Relaxed structures: I-4 ZnAl2Se4(100) on Fd-3m Ge(100)

1 cell of ZnAl2Se4(100) on 4 of Ge(100), with [010] along [001]; the film is strained by +4.3% and +2.1% in the plane and −3.3% along its normal. The learned potential PET-MAD placed the film on the substrate, for up to three pairs of terminations. DFT then relaxed up to 6 Å on each side of the interface, with the rest of the substrate held and the rest of the film rigid, and the same atoms of each slab alone.

The strained slab of I-4 ZnAl2Se4(100) alone (14 Al, 28 Se and 7 Zn atoms), relaxed in r2SCAN+rVV10:
49
Lattice="4.0008 4.0008 0 -8.0016 8.0016 0 0 0 33.6" pbc="T T F"
Se -5.066 9.702 7.239
Se -5.002 5.788 7.361
Al -5.046 7.825 8.575
Zn 3.089 3.134 9.034
Al -1.113 8.374 9.135
Se -2.991 3.689 9.979
Se 0.91 3.764 10.036
Se -6.917 7.772 10.203
Se -3.109 7.771 10.173
Al 0.921 1.794 11.444
Al 0.979 5.732 11.426
Zn -2.937 5.703 11.462
Se -5.071 5.757 12.743
Se -5.009 9.737 12.704
Se -1.054 1.849 12.813
Se -0.947 5.709 12.875
Zn 2.999 3.749 14.115
Al -5.017 7.765 14.101
Al -1.029 7.78 14.107
Se -2.984 3.728 15.374
Se 0.901 3.766 15.423
Se -6.969 7.734 15.523
Se -3.021 7.829 15.465
Al 0.971 1.779 16.786
Zn -3.002 5.749 16.795
Al 0.985 5.764 16.781
Se -1.021 1.827 18.144
Se -5.101 5.767 18.102
Se -4.984 9.729 18.054
Se -0.968 5.733 18.203
Zn 2.999 3.749 19.474
Al -5.017 7.765 19.46
Al -1.029 7.78 19.466
Se -2.984 3.728 20.733
Se 0.901 3.766 20.782
Se -3.021 7.829 20.824
Se -6.982 7.746 20.874
Zn -2.974 5.719 22.136
Al 1.007 5.764 22.146
Al 0.958 1.8 22.152
Se -5.04 5.861 23.428
Se -5.022 9.654 23.399
Se -1.024 1.822 23.543
Se -0.948 5.739 23.604
Al -1.625 7.856 24.463
Zn 3.604 3.655 24.565
Al -5.085 7.79 25.027
Se -3.043 7.733 26.235
Se -6.964 7.809 26.361
